Relaxed structures: amorphous SiO2/HfO2 with an oxide layer of 50% Ag and 50% La

Each slab has the added oxide between SiO2 below and HfO2 above. Learned potentials melted, quenched and relaxed it. DFT then relaxed only its middle, for up to 12 steps.

A slab (Ag4Hf24La4O104Si24), relaxed in r2SCAN:
160
Lattice="10.5 0 0 0 10.5 0 0 0 29" pbc="T T F"
O 8.038 7.598 5.272
O 9.515 9.741 5.295
O 1.297 8.131 5.358
O 1.598 0.231 5.522
O 1.614 5.299 5.475
O 8.597 4.931 5.658
O 2.584 2.646 5.771
O 6.602 9.758 5.751
Si 8.099 9.102 5.902
Si 0.568 9.525 5.855
O 4.185 0.449 6.233
Si 8.619 6.443 6.236
Si 1.216 6.733 6.198
O 0.085 3.268 6.27
Si 1.607 3.85 6.279
Si 2.69 1.112 6.354
O 10.165 6.702 6.638
Si 9.147 3.828 6.733
O 7.977 2.748 6.899
Si 5.559 10.349 6.891
O 2.138 6.81 7.533
O 8.351 9.051 7.514
O 0.426 9.484 7.481
O 6.371 1.012 7.638
O 7.773 6.522 7.609
O 2.039 4.202 7.798
O 2.243 1.185 7.924
O 9.152 0.88 8.099
Si 7.746 1.691 8.095
O 5.19 9.317 8.123
O 9.245 4.48 8.242
Si 9.56 9.828 8.269
O 4.584 2.941 8.383
Si 2.451 5.575 8.546
Si 5.106 4.321 8.733
Ag 2.847 8.639 8.691
Si 8.066 5.465 8.789
O 4.051 5.562 8.791
O 6.657 4.666 8.868
Si 2.64 1.147 9.511
O 4.106 0.545 9.725
O 7.572 2.098 9.662
Si 5.078 9.734 9.736
O 9.788 9.333 9.77
O 1.584 5.703 9.868
O 1.528 0.089 10.065
O 8.304 6.247 10.162
O 6.503 10.244 10.294
O 2.414 2.378 10.533
O 4.422 8.5 10.458
O 1.419 8.132 10.644
Si 0.591 9.516 10.741
Si 7.202 1.096 10.913
Si 1.302 6.622 11.17
O 8.533 0.489 11.623
O 10.293 6.324 11.73
Si 8.707 6.745 11.659
O 8.48 8.305 11.97
O 6.323 1.759 12.051
Si 2.744 2.321 12.151
O 3.915 3.465 12.287
Ag 4.185 7.29 12.316
O 0.134 9.734 12.268
O 2.216 6.237 12.393
Si 9.009 9.755 12.57
O 3.261 0.906 12.781
O 8.006 5.846 12.78
O 1.492 2.744 13.11
La 5.378 0.521 13.646
O 5.954 4.59 13.574
O 5.936 7.323 13.631
Si 4.537 3.847 13.743
La 0.805 4.931 13.763
Si 6.765 5.969 13.863
O 8.632 9.986 14.103
O 3.509 4.891 14.442
O 4.598 2.503 14.661
O 10.1 6.277 15.101
Ag 4.545 8.168 15.143
La 2.167 1.562 15.308
O 7.338 5.922 15.372
O 1.557 9.764 15.636
O 2.404 7.131 15.652
O 1.475 3.856 15.832
O 5.223 10.213 15.906
Hf 2.873 5.272 16.289
La 9.519 10.111 16.293
Si 1.871 8.433 16.491
Hf 8.909 6.275 16.58
O 0.019 1.666 16.718
Ag 5.825 6.787 17.167
O 0.446 8.126 17.265
O 8.237 8.111 17.266
O 4.463 4.907 17.44
O 7.745 0.791 17.599
O 2.468 2.015 17.638
O 9.877 4.872 17.707
O 2.94 8.561 17.703
Hf 5.843 0.026 17.75
O 5.179 1.94 17.841
O 7.401 4.959 17.828
Hf 0.702 3.233 17.896
O 1.899 5.04 18.009
Hf 5.874 3.684 18.324
O 5.805 8.591 18.469
O 9.574 9.851 19.169
O 4.384 0.011 19.289
Hf 3.422 1.801 19.333
O 9.666 2.884 19.27
Hf 0.517 8.325 19.301
Hf 7.776 8.291 19.281
Hf 8.607 1.149 19.414
Hf 8.643 4.907 19.404
O 9.51 6.948 19.39
Hf 3.192 5.186 19.494
Hf 3.771 8.563 19.502
O 4.404 6.676 19.574
O 4.441 3.532 19.716
O 7.186 3.2 19.818
O 1.836 3.15 19.855
O 7.136 6.525 19.94
O 1.823 6.87 19.923
O 1.833 9.807 19.884
O 7.109 10.255 19.904
O 3.066 1.417 21.521
O 8.316 1.416 21.525
O 3.063 4.917 21.523
O 8.315 4.916 21.527
O 3.066 8.416 21.52
O 8.317 8.415 21.525
O 0.537 1.416 21.713
O 5.788 1.417 21.717
O 0.536 4.917 21.718
O 5.786 4.914 21.717
O 0.537 8.417 21.716
O 5.79 8.415 21.716
Hf 1.652 3.168 22.004
Hf 6.903 3.167 22.009
Hf 1.651 6.668 22.003
Hf 6.902 6.664 22.008
Hf 1.653 10.166 22.002
Hf 6.904 10.166 22.007
Hf 4.316 1.415 23.107
Hf 9.569 1.415 23.108
Hf 4.315 4.914 23.108
Hf 9.566 4.916 23.111
Hf 4.316 8.415 23.104
Hf 9.567 8.416 23.11
O 0.214 3.164 23.531
O 3.02 3.168 23.479
O 5.463 3.165 23.534
O 8.272 3.168 23.484
O 0.213 6.667 23.532
O 3.019 6.671 23.478
O 5.461 6.664 23.529
O 8.27 6.668 23.483
O 0.214 10.166 23.53
O 3.021 10.169 23.477
O 5.463 10.165 23.53
O 8.271 10.169 23.482

A slab (Ag4Hf24La4O104Si24), relaxed in r2SCAN:
160
Lattice="10.5 0 0 0 10.5 0 0 0 29" pbc="T T F"
O 6.117 7.909 5.339
O 3.55 8.438 5.278
O 8.722 7.001 5.51
O 0.806 8.001 5.472
O 2.307 5.9 5.719
O 5.354 0.035 5.937
Si 2.321 7.546 5.9
O 6.654 5.325 5.98
Si 4.986 8.916 5.964
Si 7.18 6.887 6.07
O 6.625 2.439 6.341
Si 10.06 7.42 6.376
O 7.717 10.283 6.806
Si 6.469 0.862 6.862
O 0.992 3.598 6.913
Si 6.401 3.985 6.923
Si 1.484 5.181 6.967
O 0.138 6.085 7.137
O 9.618 8.591 7.428
O 4.889 4.062 7.492
O 2.421 7.739 7.515
O 7.299 7.582 7.555
O 4.834 8.659 7.571
Si 8.091 9.01 7.793
O 7.447 4.266 8.122
Si 1.266 2.675 8.248
O 2.571 5.163 8.193
O 0.709 1.144 8.36
O 2.889 2.609 8.439
Si 3.432 8.661 8.365
O 2.777 10.134 8.357
O 6.251 1.048 8.486
Si 3.678 4.028 8.559
Ag 8.652 2.605 8.809
Si 1.536 0.062 9.309
Ag 7.868 6.102 9.311
O 7.955 9.645 9.273
O 0.482 3.43 9.433
Si 6.753 0.151 9.809
O 3.573 8.198 9.899
O 0.691 9.283 9.882
O 4.085 4.409 10.05
O 5.583 6.757 10.324
O 5.641 9.605 10.271
O 2.051 0.864 10.638
O 6.493 4.445 10.691
Si 4.949 8.218 10.795
O 9.104 4.058 10.918
Si 5.109 5.279 10.938
O 7.269 1.15 10.994
Si 0.221 3.749 11.009
O 1.115 4.905 11.545
Si 0.485 8.783 11.461
O 9.567 7.935 11.643
Si 7.739 4.401 11.69
O 0.291 2.374 11.883
Si 1.231 1.072 12.04
O 1.633 7.9 12.112
O 7.901 5.924 12.234
O 0.338 10.228 12.249
O 4.576 5.404 12.438
O 4.956 8.247 12.372
Si 7.301 1.65 12.609
O 7.32 3.294 12.755
Si 9.029 6.967 12.835
Ag 3.072 9.425 13.025
O 5.923 1.094 13.252
O 2.255 1.303 13.267
O 8.602 1.304 13.443
La 2.111 5.852 13.361
O 10.106 6.167 13.736
O 8.123 7.671 13.992
Ag 8.348 9.764 14
La 5.827 6.766 14.098
O 1.82 3.609 14.527
Si 5.268 1.001 14.748
Si 2.558 2.185 14.664
O 4.174 2.219 14.846
O 3.641 7.043 14.784
O 4.453 10.098 14.853
La 9.952 2.36 15.338
O 10.036 0.146 15.358
O 7.419 5.335 15.395
O 1.727 8.983 15.441
Hf 9.148 6.356 15.662
O 6.395 1.13 15.89
O 1.815 1.393 15.862
Hf 3.637 8.668 15.954
O 9.89 8.1 16.138
Si 0.303 9.422 16.079
O 10.472 5.044 16.305
O 5.699 8.023 16.313
O 8.335 2.663 17.461
O 0.354 2.687 17.625
La 6.786 4.504 17.554
O 2.582 6.19 17.551
O 8.12 6.623 17.627
O 0.498 10.007 17.618
O 3.189 9.951 17.569
O 2.846 3.019 17.737
Hf 1.403 4.564 17.701
O 8.23 9.826 17.728
Hf 7.025 1.061 17.825
Hf 1.742 1.139 17.948
Hf 6.796 8.333 17.983
O 5.688 2.422 18.423
O 5.838 10.118 18.587
O 4.986 4.906 18.908
O 5.072 7.783 18.942
O 10.493 4.796 19.108
Hf 9.46 2.825 19.23
Hf 3.612 6.394 19.235
Hf 4.061 3.112 19.294
O 10.412 8.015 19.341
Hf 4.034 9.637 19.321
Hf 9.615 9.831 19.256
Hf 9.267 6.45 19.352
O 0.215 1.102 19.511
O 3.053 1.106 19.633
O 8.099 1.194 19.678
O 8.029 4.544 19.673
O 2.582 4.617 19.77
O 7.855 8.078 19.783
O 2.716 8.162 19.815
O 3.896 2.878 21.401
O 9.145 2.876 21.4
O 3.897 6.367 21.4
O 9.145 6.373 21.399
O 3.899 9.868 21.395
O 9.151 9.87 21.399
O 1.366 2.871 21.59
O 6.616 2.873 21.594
O 1.367 6.37 21.591
O 6.617 6.37 21.596
O 1.371 9.871 21.598
O 6.622 9.869 21.588
Hf 2.483 1.122 21.88
Hf 7.734 1.123 21.876
Hf 2.486 4.622 21.882
Hf 7.735 4.622 21.882
Hf 2.486 8.12 21.878
Hf 7.737 8.12 21.881
Hf 5.148 2.871 22.986
Hf 10.397 2.871 22.984
Hf 5.148 6.369 22.987
Hf 10.399 6.37 22.985
Hf 5.151 9.868 22.979
Hf 10.398 9.87 22.987
O 3.855 8.121 23.35
O 1.042 1.122 23.409
O 3.851 1.123 23.351
O 6.293 1.118 23.401
O 9.099 1.125 23.352
O 1.046 4.618 23.408
O 3.852 4.628 23.36
O 6.296 4.617 23.411
O 9.103 4.628 23.357
O 1.048 8.118 23.407
O 6.298 8.122 23.408
O 9.105 8.123 23.357

A slab (Ag4Hf24La4O104Si24), relaxed in r2SCAN:
160
Lattice="10.5 0 0 0 10.5 0 0 0 29" pbc="T T F"
O 10.174 3.996 5.345
O 0.719 6.55 5.413
O 10.313 9.225 5.506
O 7.575 3.194 5.647
O 9.475 1.37 5.737
O 2.319 4.42 5.724
O 6.128 1.006 5.823
O 4.923 3.544 5.998
Si 0.816 5 5.978
Si 9.132 2.937 6.054
Si 0.765 8.012 6.117
O 2.261 8.677 6.177
Si 6.217 2.586 6.324
O 4.152 6.164 6.266
Si 10.264 0.127 6.39
O 5.412 8.695 6.4
Si 3.755 4.588 6.497
O 3.888 0.28 6.577
O 1.303 0.606 6.606
Si 5.433 10.312 6.718
Si 2.505 10.096 6.979
Si 4.936 7.294 7.143
O 0.504 5.069 7.576
O 6.242 6.45 7.59
O 9.269 3.171 7.658
O 0.287 7.834 7.661
O 6.409 2.52 7.95
O 9.679 10.195 7.853
O 8.171 8.088 8.011
O 3.454 4.271 8.06
O 6.099 10.469 8.2
Si 9.75 4.507 8.443
O 4.032 7.667 8.447
Si 9.619 8.668 8.411
O 8.523 5.543 8.569
Si 7.463 6.754 8.582
O 2.544 9.824 8.571
Si 6.594 1.3 9.011
Si 3.839 3.304 9.44
Si 3.223 8.636 9.44
O 4.817 1.981 9.519
O 2.316 3.006 9.937
O 10.293 4.084 9.881
O 9.955 8.619 9.995
O 6.94 7.03 10.061
O 2.013 7.802 10.145
O 7.312 1.12 10.395
O 4.467 4.347 10.58
O 4.179 9.054 10.653
Si 0.992 3.426 10.79
Si 0.772 8.515 10.976
O 0.364 2.016 11.315
O 1.243 10.01 11.399
Si 6.964 6.697 11.646
O 6.628 5.114 11.834
Si 6.582 1.172 11.907
O 1.274 4.546 11.916
Si 5.349 4.118 11.959
O 5.889 2.594 12.138
O 0.587 7.531 12.214
O 5.769 7.66 12.223
Si 4.819 9.005 12.155
O 5.646 10.4 12.182
Si 1.059 0.892 12.272
La 2.881 6.271 12.318
O 8.352 6.955 12.365
Ag 9.122 8.914 12.836
O 7.844 0.968 12.863
O 2.249 1.481 13.101
O 4.421 4.604 13.173
O 10.271 0.416 13.303
O 3.732 8.659 13.292
La 10.107 5.589 13.57
Si 9.053 1.437 13.825
O 9.491 2.977 13.848
O 1.883 6.215 14.214
Ag 0.589 9.397 14.949
Ag 5.167 5.678 14.986
O 8.98 7.157 15.132
O 5.549 9.798 15.179
O 8.64 1.092 15.342
La 2.688 2.219 15.381
Hf 3.81 9.03 15.457
O 2.553 10.441 15.451
O 0.599 4.427 15.557
O 8.203 4.679 15.675
La 7.636 9.304 15.672
Hf 9.638 3.161 15.98
Si 8.062 6.232 16.113
O 6.617 7.006 16.137
Hf 2.051 5.93 16.226
O 0.593 1.739 16.272
O 3.829 7.173 16.44
O 1.079 7.824 16.367
O 3.47 4.474 16.518
O 4.242 2.001 17.176
O 8.661 6.388 17.637
O 4.058 9.465 17.643
O 6.577 9.424 17.736
O 9.356 9.425 17.677
O 9.21 2.405 17.82
Hf 10.427 0.686 17.923
O 0.918 5.723 17.879
Hf 4.753 3.904 18.055
Hf 0.026 7.49 18.068
Hf 5.244 7.655 18.115
Hf 5.273 0.659 18.27
O 6.357 2.677 18.342
O 5.966 5.606 18.352
O 1.628 0.432 18.657
O 1.265 8.232 19.305
Hf 7.986 2.336 19.432
Hf 7.73 6.001 19.446
Hf 7.952 9.385 19.381
Hf 2.779 9.452 19.394
Ag 2.181 5.244 19.494
O 6.854 0.574 19.602
O 6.693 7.771 19.57
O 4.053 7.775 19.677
O 4.154 0.501 19.829
O 9.355 0.658 19.751
O 4.088 4.053 19.802
O 8.66 4.226 19.795
O 9.184 7.587 19.806
O 2.799 2.42 21.5
O 8.049 2.422 21.505
O 2.79 5.906 21.503
O 8.04 5.906 21.505
O 2.797 9.41 21.502
O 8.049 9.409 21.503
O 0.073 2.412 21.695
O 5.324 2.415 21.698
O 0.067 5.908 21.7
O 5.316 5.914 21.704
O 0.073 9.406 21.692
O 5.319 9.411 21.699
Hf 4.208 0.664 21.987
Hf 9.46 0.658 21.985
Hf 4.203 4.162 21.99
Hf 9.45 4.158 21.991
Hf 4.203 7.661 21.991
Hf 9.454 7.657 21.988
Hf 1.54 2.411 23.083
Hf 6.791 2.414 23.088
Hf 1.535 5.906 23.087
Hf 6.787 5.911 23.091
Hf 1.539 9.407 23.083
Hf 6.789 9.411 23.085
O 0.392 0.657 23.51
O 2.831 0.663 23.451
O 5.643 0.662 23.513
O 8.082 0.663 23.452
O 0.385 4.158 23.517
O 2.827 4.16 23.461
O 5.635 4.162 23.519
O 8.076 4.162 23.466
O 0.388 7.66 23.515
O 2.827 7.659 23.458
O 5.638 7.666 23.52
O 8.079 7.659 23.456

A slab (Ag4Hf24La4O104Si24), relaxed in r2SCAN:
160
Lattice="10.5 0 0 0 10.5 0 0 0 29" pbc="T T F"
O 3.506 0.895 5.111
O 6.03 0.002 5.238
O 8.492 1.073 5.339
O 0.724 1.404 5.261
O 3.828 8.836 5.55
Si 4.524 10.298 5.774
Si 2.151 1.126 5.994
Si 9.848 1.529 6.118
O 1.508 7.546 6.111
Si 7.138 0.727 6.184
O 4.62 3.964 6.223
O 7.426 4.479 6.167
O 1.972 4.996 6.32
O 9.909 5.659 6.401
O 9.697 3.078 6.525
Si 2.565 8.672 6.594
O 1.912 10.171 6.715
O 6.497 2.115 6.754
Si 6.124 3.7 6.826
Si 0.924 6.165 6.785
O 2.488 2.455 6.889
Si 3.104 3.962 6.89
Si 8.919 4.444 6.873
O 4.598 0.019 7.412
O 9.974 0.565 7.431
O 7.571 10.186 7.367
O 3.237 8.404 8.068
Si 8.942 10.105 8.249
O 6.092 4.233 8.369
O 3.309 4.565 8.355
O 0.801 6.593 8.354
O 8.658 4.427 8.491
O 9.435 8.549 8.484
Si 4.135 9.627 8.697
O 6.925 6.537 9.219
Si 7.269 4.905 9.275
Si 0.016 7.633 9.351
O 2.401 2.449 9.509
O 5.341 8.87 9.479
O 8.635 0.257 9.687
Si 2.861 3.986 9.82
O 3.282 10.416 9.811
Si 6.317 7.702 10.172
O 0.838 8.799 10.182
O 1.561 4.731 10.409
Si 2.463 1.185 10.468
O 10.159 6.612 10.572
O 7.599 8.539 10.729
O 7.296 4.394 10.775
O 0.967 0.74 10.858
O 4.044 3.871 10.946
Si 8.122 10.026 11.036
Si 0.876 5.828 11.402
O 5.436 7.157 11.397
Si 0.525 9.792 11.456
O 6.962 0.428 11.659
O 3.309 1.499 11.79
O 9.469 9.868 11.948
O 2.027 6.796 11.959
La 3.623 8.481 11.988
Ag 8.62 3.346 12.176
Si 4.052 2.882 12.276
Ag 6.937 5.71 12.495
O 0.065 5.052 12.588
O 5.558 2.374 12.719
O 1.414 9.463 12.755
Si 6.143 0.864 13.004
O 5.002 10.306 13.392
O 3.26 3.515 13.484
O 7.356 0.983 14.119
Si 10.142 5.168 14.191
O 3.919 7.773 14.156
O 7.073 7.118 14.346
O 8.921 4.153 14.411
O 9.719 6.812 14.383
Ag 2.25 6.404 14.456
Ag 6.863 4.14 14.896
Hf 5.237 6.61 15.044
O 8.672 9.218 14.989
La 0.699 9.648 15.036
O 0.927 4.839 15.111
Si 8.446 7.553 15.087
Si 7.707 0.07 15.434
O 2.087 0.761 15.385
O 4.894 4.758 15.462
La 2.738 3.19 15.638
La 4.167 10.015 15.728
O 6.381 10.011 16.053
O 8.678 0.99 16.386
O 1.869 8.188 16.405
O 4.571 1.792 16.485
O 8.437 7.147 16.644
O 5.087 7.615 16.664
Hf 8.56 2.17 18.016
O 10.183 3.296 18.034
O 7.072 3.692 17.994
O 3.584 3.908 17.967
Hf 5.171 2.602 18.131
O 3.551 9.232 18.227
Hf 1.924 7.723 18.312
O 10.44 8.522 18.368
O 7.071 8.979 18.353
Hf 8.561 7.575 18.556
Hf 5.244 7.925 18.585
O 6.741 1.311 18.679
O 1.382 5.815 18.855
O 6.646 6.564 19.091
O 3.712 6.735 19.142
O 1.52 0.689 19.39
O 9.046 0.727 19.37
O 4.315 1.463 19.487
O 9.028 5.862 19.454
Hf 0.016 4.442 19.575
Hf 3.271 4.823 19.645
Hf 7.159 4.751 19.734
Hf 0.066 9.989 19.815
Hf 7.148 10.272 19.817
Hf 3.288 10.413 19.836
O 5.243 4.003 20.107
O 8.694 3.454 20.255
O 1.749 3.647 20.311
O 1.773 8.735 20.25
O 8.702 8.842 20.313
O 5.281 9.209 20.258
O 3.48 4.829 21.907
O 6.985 4.828 21.903
O 10.495 4.829 21.907
O 3.489 10.078 21.915
O 6.992 10.079 21.917
O 10.494 10.08 21.911
O 3.492 2.302 22.108
O 6.996 2.303 22.105
O 10.494 2.302 22.11
O 3.487 7.553 22.108
O 6.989 7.553 22.1
O 10.488 7.554 22.103
Hf 1.742 3.42 22.396
Hf 5.242 3.418 22.389
Hf 8.745 3.417 22.392
Hf 1.738 8.67 22.396
Hf 5.239 8.67 22.399
Hf 8.74 8.67 22.395
Hf 3.493 0.833 23.499
Hf 6.995 0.836 23.499
Hf 10.494 0.831 23.499
Hf 3.485 6.08 23.493
Hf 6.987 6.083 23.488
Hf 10.488 6.084 23.492
O 1.745 1.982 23.926
O 5.246 1.982 23.918
O 8.743 1.983 23.925
O 1.739 4.79 23.869
O 5.235 4.789 23.858
O 8.739 4.792 23.859
O 1.734 7.233 23.922
O 5.24 7.23 23.921
O 8.735 7.232 23.919
O 1.741 10.039 23.871
O 5.242 10.04 23.872
O 8.747 10.04 23.869

A slab (Ag4Hf24La4O104Si24), relaxed in r2SCAN:
160
Lattice="10.5 0 0 0 10.5 0 0 0 29" pbc="T T F"
O 4.682 3.587 5.292
O 3.889 1.062 5.376
O 7.399 4.626 5.404
O 5.248 6.187 5.369
O 4.439 8.883 5.466
O 2.062 2.992 5.729
O 0.279 1.008 5.808
Si 5.783 4.693 5.787
Si 3.622 2.554 6.015
O 9.86 3.636 5.98
O 9.553 6.292 6.138
O 8.658 9.953 6.065
Si 5.192 7.603 6.164
Si 4.602 10.347 6.173
O 6.201 0.14 6.341
Si 0.587 2.57 6.3
Si 8.778 4.847 6.304
O 6.732 8.081 6.441
O 0.325 8.695 6.575
Si 10.162 10.208 6.606
Si 7.301 9.563 6.843
Si 10.303 7.266 7.229
O 5.727 4.439 7.38
O 4.367 7.405 7.534
O 3.867 2.398 7.634
O 4.069 10.345 7.718
O 1.017 6.368 7.845
O 0.714 2.523 7.916
O 8.222 4.952 7.851
O 10.142 0.188 8.16
O 7.586 9.566 8.446
Si 6.739 4.906 8.537
O 9.318 7.638 8.473
Si 4.22 1.172 8.66
Si 10.347 1.604 8.927
O 8.7 2.007 8.995
Si 4.479 6.776 9.008
O 5.815 1.411 9.056
O 3.268 5.665 9.107
O 5.985 6.178 9.199
Si 1.666 5.98 9.278
Si 8.532 8.669 9.452
Si 7.191 2.14 9.633
O 6.835 3.735 9.663
O 3.256 1.139 9.927
O 0.885 4.762 10.037
O 1.61 7.391 10.104
O 4.178 7.814 10.25
O 0.509 2.002 10.329
O 7.404 8.091 10.451
O 9.676 9.2 10.533
Si 0.92 3.449 11.046
O 7.338 1.496 11.117
Si 2.799 7.824 11.127
O 2.621 3.388 11.28
Si 3.297 1.887 11.364
O 2.544 9.256 11.849
O 4.792 1.753 11.943
Si 6.942 8.505 11.953
O 6.022 9.86 12.031
Si 9.856 8.856 12.141
Si 6.242 0.987 12.221
O 2.212 1.242 12.33
O 10.493 3.506 12.334
O 2.722 6.725 12.334
O 6.318 7.193 12.628
O 0.175 7.515 12.561
O 8.342 8.926 12.699
O 0.232 10.074 12.854
Si 1.899 10.29 12.934
Ag 9.235 1.581 13.084
Ag 3.339 4.438 13.223
Si 1.479 6.905 13.446
O 6.794 1.456 13.633
O 1.128 5.471 14.033
O 7.31 4.433 14.153
Hf 6.257 6.169 14.34
O 2.355 10.412 14.457
La 9.522 4.738 14.55
O 2.021 7.817 14.632
O 4.6 5.191 14.809
Ag 4.227 9.327 14.836
Ag 2.155 2.343 15.059
O 9.279 8.398 15.129
O 5.802 7.993 15.29
La 6.072 2.636 15.447
O 10.448 2.686 15.428
O 7.708 6.372 15.809
La 0.722 9.269 15.895
O 7.309 0.213 16.041
Hf 7.653 8.667 16.093
O 4.078 1.749 16.153
La 3.627 6.291 16.797
O 9.533 4.735 17.228
Hf 0.01 2.921 17.404
O 1.51 7.497 17.381
O 5.687 4.927 17.464
O 2.361 9.951 17.544
O 2.007 4.774 17.559
O 8.953 9.498 17.552
Hf 7.54 5.843 17.794
Hf 3.688 0.88 17.906
O 6.556 2.399 17.905
O 5.498 10.327 17.912
Hf 7.555 0.648 17.953
O 9.221 1.736 18.048
O 6.713 7.71 17.974
O 1.746 2.122 18.107
Hf 0.414 6.032 18.313
O 9.115 6.97 18.414
O 3.946 7.653 18.729
O 4.089 2.368 19.229
Hf 5.67 3.762 19.17
Hf 2.182 8.707 19.183
Hf 5.515 8.829 19.215
Hf 2.43 3.641 19.29
Hf 9.428 8.736 19.369
O 0.587 4.537 19.645
O 7.281 4.93 19.624
O 0.482 9.945 19.647
O 3.982 4.876 19.692
O 7.506 9.898 19.681
O 0.643 7.409 19.762
O 3.812 10.024 19.757
O 2.212 3.57 21.367
O 5.711 3.57 21.367
O 9.206 3.571 21.37
O 2.222 8.82 21.364
O 5.723 8.819 21.368
O 9.217 8.822 21.364
O 2.215 0.849 21.557
O 5.716 0.848 21.564
O 9.215 0.852 21.561
O 2.216 6.098 21.561
O 5.718 6.099 21.564
O 9.217 6.099 21.562
Hf 3.966 4.986 21.848
Hf 0.465 10.237 21.843
Hf 3.965 10.235 21.847
Hf 0.465 4.986 21.85
Hf 7.465 4.984 21.852
Hf 7.466 10.235 21.85
Hf 2.219 7.573 22.949
Hf 2.212 2.321 22.951
Hf 5.712 2.323 22.953
Hf 9.212 2.322 22.954
Hf 5.72 7.572 22.954
Hf 9.219 7.572 22.951
O 0.458 3.617 23.324
O 3.961 3.62 23.325
O 7.455 3.617 23.328
O 0.468 8.868 23.316
O 3.97 8.871 23.325
O 7.471 8.868 23.326
O 0.464 1.174 23.374
O 3.96 1.177 23.373
O 7.464 1.175 23.378
O 0.469 6.426 23.378
O 3.967 6.429 23.373
O 7.47 6.425 23.379

A slab (Ag4Hf24La4O104Si24), relaxed in r2SCAN:
160
Lattice="10.5 0 0 0 10.5 0 0 0 29" pbc="T T F"
O 6.337 0.711 5.447
O 6.951 3.549 5.377
O 4.456 2.57 5.748
O 8.089 6.135 5.703
O 9.718 8.455 5.76
Si 6.037 2.273 5.888
O 7.079 8.586 5.929
O 1.895 8.942 5.911
O 0.237 0.528 6.054
Si 7.242 4.876 6.349
Si 8.378 7.651 6.295
O 2.039 2.406 6.384
O 3.613 6.975 6.439
Si 0.393 9.435 6.353
O 4.548 9.423 6.418
Si 6.135 9.835 6.368
O 5.799 5.492 6.743
Si 3.227 8.515 6.766
O 9.952 2.892 6.875
Si 0.662 1.818 6.96
Si 3.451 2.865 7.003
O 3.433 4.455 7.285
Si 4.321 5.8 7.309
O 6.229 2.314 7.486
O 8.01 4.345 7.694
O 8.595 7.397 7.882
O 6.647 10.227 7.866
O 0.296 9.447 7.966
Si 8.977 3.139 8.158
O 2.76 8.645 8.34
O 3.767 2.085 8.421
Si 6.831 1.205 8.487
O 0.946 1.65 8.571
O 8.358 1.677 8.589
O 4.397 6.359 8.806
Si 1.286 8.733 9.028
O 0.512 7.299 9.204
Si 9.374 7.37 9.292
O 9.833 3.509 9.462
O 5.985 1.499 9.836
Si 4.567 2.336 9.817
O 4.926 3.964 9.91
Si 0.292 2.238 9.975
O 8.871 6.031 10.05
Si 4.228 5.476 10.177
O 9.062 8.658 10.254
O 1.559 9.443 10.424
O 2.708 5.262 10.591
O 9.94 1.234 10.845
O 1.466 3.02 10.763
Ag 6.842 4.178 11.024
O 3.869 1.887 11.165
O 5.032 6.14 11.413
Si 1.693 4.402 11.541
Si 9.346 5.697 11.569
O 0.4 5.337 11.689
Si 9.12 8.767 11.89
Si 1.558 9.544 12.028
O 8.455 4.585 12.308
O 9.119 7.165 12.343
O 2.176 0.453 12.487
O 0.006 9.416 12.533
O 7.999 9.709 12.504
Si 3.676 1.079 12.575
La 8.734 1.678 12.758
O 2.394 8.406 12.779
O 4.839 0.034 12.855
Ag 5.88 8.671 12.883
O 2.328 4.146 13.001
Si 5.001 5.975 13.082
O 0.008 2.484 13.33
O 4.983 4.363 13.395
O 6.311 6.678 13.64
O 3.571 6.411 13.687
O 3.723 2.14 13.801
Si 3.581 3.74 13.97
Si 2.345 7.407 14.117
O 0.821 7.007 14.373
La 8.577 6.193 14.654
Ag 7.327 9.848 14.962
Ag 4.53 9.938 14.975
La 0.636 2.866 15.339
O 2.843 8.216 15.44
La 0.377 9.465 15.407
O 9.179 0.87 15.488
O 3.194 4.075 15.489
O 9.015 4.276 15.624
O 8.774 8.161 15.638
O 1.87 0.84 15.738
O 4.345 9.685 17.163
O 7.242 6.157 17.291
O 4.454 6.252 17.28
O 7.177 9.77 17.348
O 7.337 2.66 17.401
O 9.931 2.672 17.395
O 1.922 6.19 17.367
O 9.721 6.232 17.401
Hf 2.924 0.732 17.46
Hf 8.644 0.974 17.51
O 2.208 2.74 17.541
Hf 3.189 4.615 17.525
O 1.786 9.495 17.486
O 9.717 9.646 17.471
Hf 8.632 4.417 17.621
Hf 3.237 7.891 17.591
Hf 8.534 7.908 17.71
O 4.753 1.205 18.517
O 4.81 4.23 18.665
Hf 5.895 6.199 18.79
Hf 5.823 9.793 18.795
Hf 0.613 6.196 18.944
Hf 0.716 2.699 18.981
Hf 6.081 2.667 18.957
O 4.758 8.016 19.004
Hf 0.526 9.651 19.049
O 9.992 0.963 19.138
O 10.038 4.415 19.149
O 2.027 0.847 19.329
O 7.221 7.924 19.312
O 9.951 7.91 19.253
O 7.235 0.899 19.383
O 2.074 4.508 19.362
O 7.272 4.478 19.358
O 2.044 7.871 19.377
O 0.874 2.682 21.038
O 6.123 2.683 21.045
O 0.874 6.183 21.04
O 6.124 6.182 21.046
O 0.875 9.682 21.04
O 6.125 9.681 21.045
O 3.402 2.677 21.24
O 8.65 2.678 21.241
O 3.402 6.178 21.239
O 8.65 6.178 21.24
O 3.403 9.678 21.237
O 8.652 9.677 21.241
Hf 2.29 0.927 21.524
Hf 7.539 0.926 21.529
Hf 2.289 4.428 21.523
Hf 7.538 4.428 21.529
Hf 2.289 7.927 21.523
Hf 7.538 7.928 21.529
Hf 4.875 2.676 22.63
Hf 10.127 2.677 22.624
Hf 4.874 6.177 22.629
Hf 10.126 6.177 22.625
Hf 4.874 9.676 22.628
Hf 10.127 9.676 22.627
O 0.921 0.931 22.997
O 6.17 0.929 23.002
O 0.921 4.429 22.995
O 6.17 4.429 23.003
O 0.922 7.93 22.997
O 6.17 7.93 23.003
O 3.73 0.927 23.052
O 8.982 0.927 23.052
O 3.729 4.428 23.051
O 8.981 4.428 23.051
O 3.729 7.927 23.05
O 8.981 7.926 23.054
